Crystal record: Li2TiF6 (P-31m)

Li2TiF6 was built from Ag2TiF6 (P-31m; itself a constructed crystal) by replacing Ag by Li.

How was it computed?
The geometry is from r2SCAN (our DFT code, 500 eV cutoff) under symmetry constraints. Values from the hybrid HSE06 (our DFT code), PBEsol (our DFT code) and LDA+U (Quantum ESPRESSO; U = 5.5 eV on Cu 3d and 3 eV on Ti 3d with ortho-atomic projectors) follow a separate relaxation.

Computing times, on virtual CPUs of a shared AMD EPYC server
Method | k-points | One run
r2SCAN (our DFT code) | 5×5×5 | 17 s on 1 CPU
r2SCAN (VASP) | 5×5×5 | not given
PBEsol (our DFT code) | 5×5×5 | 10 s on 1 CPU
LDA+U (Quantum ESPRESSO) | 5×5×5 | not given
MS2 (VASP) | 5×5×5 | not given
TASK (VASP) | 5×5×5 | not given
HSE06 (our DFT code) | 5×5×5 | 48 s on 1 CPU
r2SCANh (VASP) | 3×3×3 | not given
One run is the wall time to compute the 9-atom cell from scratch, at fixed geometry with those k-points, plus any analysis of its bands, orbitals and charges, which differs between methods.

What does the calculation predict?
Property | Method and value
Band gap (eV) | r2SCAN gives 5.22, HSE06 gives 6.99, PBEsol gives 4.75, LDA+U gives 5.06
Formation energy (eV/atom) | r2SCAN gives −3.509, HSE06 gives −3.401, PBEsol gives −3.260
Volume per atom (Å³) | r2SCAN gives 10.05, HSE06 gives 10.26, PBEsol gives 10.18, LDA+U gives 9.51
Mean static permittivity | PBEsol gives 11.4
Bulk modulus (GPa) | PBEsol gives 61
Long-wavelength refractive index | PBEsol gives 1.61
Shear modulus (GPa) | PBEsol gives 39
Debye temperature from elasticity (K) | PBEsol gives 534
Highest TO phonon at Γ (cm⁻¹) | r2SCAN gives 605, HSE06 gives 610, PBEsol gives 591

In r2SCAN the gap is indirect; the valence edge is mainly F p; the conduction edge is mainly Ti d.

What is known of its stability?
At 0 K, r2SCAN finds no imaginary vibration at the zone centre.

Where are the atoms?
Trigonal, P-31m (No. 162), with a = 4.856 Å, c = 4.429 Å
F 6k (0, 0.3151, 0.254)
Ti 1b (0, 0, 1/2)
Li 2c (1/3, 2/3, 0)

Li has 6 F at 2.01 Å; Ti has 6 F at 1.88 Å.